Relaxed point defects in Nb3Ga2 (P4/mbm)

Each is one defect in a periodic cell, named by the atoms that it adds and removes. Nearby atoms may have rearranged, and its site needn't be the most stable one. Unless it was free, the lattice is the bulk crystal's, which may come from another functional.

Cu in place of one Nb atom (CuGa24Nb35), relaxed in r2SCAN:
60
Lattice="6.9039 6.9039 0 -6.9039 6.9039 0 0 0 10.534" pbc="T T T"
Ga 0.841 2.526 0.002
Nb -3.448 3.454 0.002
Ga -0.852 4.316 0.002
Ga -4.376 6.069 0.001
Ga 2.595 6.051 0.002
Cu -6.899 6.906 -0.001
Nb 0.004 6.906 0.001
Ga 4.385 7.743 0.002
Ga -2.586 7.762 0.002
Ga 0.86 9.497 0.002
Nb -3.448 10.358 0.002
Ga -0.833 11.287 0.002
Nb 1.218 4.669 1.747
Nb -2.233 5.693 1.747
Nb 2.241 8.12 1.747
Nb -1.209 9.143 1.747
Nb -1.233 2.277 1.772
Nb 4.633 5.669 1.772
Nb -4.625 8.144 1.772
Nb 1.242 11.535 1.772
Ga 0.866 2.589 3.508
Nb -3.448 3.454 3.506
Ga -0.866 4.326 3.514
Ga -4.313 6.045 3.508
Ga 2.584 6.036 3.514
Nb -6.9 6.907 3.505
Nb 0.004 6.906 3.502
Ga -2.576 7.777 3.514
Ga 4.321 7.768 3.509
Ga 0.874 9.487 3.515
Nb -3.448 10.358 3.506
Ga -0.857 11.223 3.508
Nb -1.209 2.239 5.268
Nb 1.21 4.661 5.268
Nb -2.241 5.701 5.268
Nb 4.671 5.692 5.268
Nb -4.664 8.119 5.268
Nb 2.25 8.112 5.268
Nb -1.202 9.152 5.268
Nb 1.217 11.575 5.268
Ga 0.866 2.589 7.029
Nb -3.448 3.454 7.031
Ga -0.866 4.326 7.023
Ga -4.313 6.045 7.029
Ga 2.584 6.036 7.023
Nb -6.9 6.906 7.032
Nb 0.004 6.906 7.036
Ga -2.576 7.777 7.022
Ga 4.321 7.767 7.029
Ga 0.874 9.487 7.022
Nb -3.448 10.358 7.031
Ga -0.857 11.223 7.029
Nb -1.233 2.278 8.765
Nb 1.218 4.669 8.79
Nb -2.233 5.693 8.79
Nb 4.632 5.669 8.766
Nb -4.624 8.144 8.765
Nb 2.241 8.12 8.79
Nb -1.209 9.143 8.79
Nb 1.242 11.534 8.765
